Relaxed crystal structures

CdZnGeSe4 (I-4), relaxed in r2SCAN+rVV10:
{"group": "I-4", "cell": {"a": 5.507, "c": 11.581}, "sites": [["Cd", "2a", 0, 0, 0], ["Zn", "2c", 0, 0.5, 0.25], ["Ge", "2d", 0, 0.5, 0.75], ["Se", "8g", 0.2109, 0.2279, 0.626]]}

BeCdSiP4 (I-4), relaxed in r2SCAN+rVV10:
{"group": "I-4", "cell": {"a": 4.738, "c": 11.54}, "sites": [["Cd", "2a", 0, 0, 0], ["Be", "2c", 0, 0.5, 0.25], ["Si", "2d", 0, 0.5, 0.75], ["P", "8g", 0.1777, 0.1575, 0.6393]]}

CdSnSiSe4 (I-4), relaxed in r2SCAN+rVV10:
{"group": "I-4", "cell": {"a": 6.789, "c": 7.777}, "sites": [["Cd", "2a", 0, 0, 0], ["Sn", "2c", 0, 0.5, 0.25], ["Si", "2d", 0, 0.5, 0.75], ["Se", "8g", 0.1808, 0.2902, 0.5849]]}

CdSnSiS4 (I-4), relaxed in r2SCAN+rVV10:
{"group": "I-4", "cell": {"a": 6.522, "c": 7.425}, "sites": [["Cd", "2a", 0, 0, 0], ["Sn", "2c", 0, 0.5, 0.25], ["Si", "2d", 0, 0.5, 0.75], ["S", "8g", 0.1784, 0.2986, 0.5876]]}

CdSnGeS4 (I-4), relaxed in r2SCAN+rVV10:
{"group": "I-4", "cell": {"a": 6.57, "c": 7.487}, "sites": [["Cd", "2a", 0, 0, 0], ["Sn", "2c", 0, 0.5, 0.25], ["Ge", "2d", 0, 0.5, 0.75], ["S", "8g", 0.1851, 0.2916, 0.5833]]}

CdGe2S4 (I-4), relaxed in r2SCAN+rVV10:
{"group": "I-4", "cell": {"a": 6.893, "c": 6.704}, "sites": [["Cd", "2a", 0, 0, 0], ["Ge", "2c", 0, 0.5, 0.25], ["Ge", "2d", 0, 0.5, 0.75], ["S", "8g", 0.1786, 0.312, 0.5543]]}

PbCdGeS4 (I-4), relaxed in r2SCAN+rVV10:
{"group": "I-4", "cell": {"a": 6.593, "c": 7.643}, "sites": [["Cd", "2a", 0, 0, 0], ["Pb", "2c", 0, 0.5, 0.25], ["Ge", "2d", 0, 0.5, 0.75], ["S", "8g", 0.1858, 0.2945, 0.5858]]}

CdInPSe4 (I-4), relaxed in r2SCAN+rVV10:
{"group": "I-4", "cell": {"a": 6.796, "c": 8.005}, "sites": [["Cd", "2a", 0, 0, 0], ["In", "2c", 0, 0.5, 0.25], ["P", "2d", 0, 0.5, 0.75], ["Se", "8g", 0.1802, 0.2914, 0.6]]}

CdGaSbS4 (I-4), relaxed in r2SCAN+rVV10:
{"group": "I-4", "cell": {"a": 6.964, "c": 6.754}, "sites": [["Cd", "2a", 0, 0, 0], ["Sb", "2c", 0, 0.5, 0.25], ["Ga", "2d", 0, 0.5, 0.75], ["S", "8g", 0.1824, 0.3118, 0.5477]]}
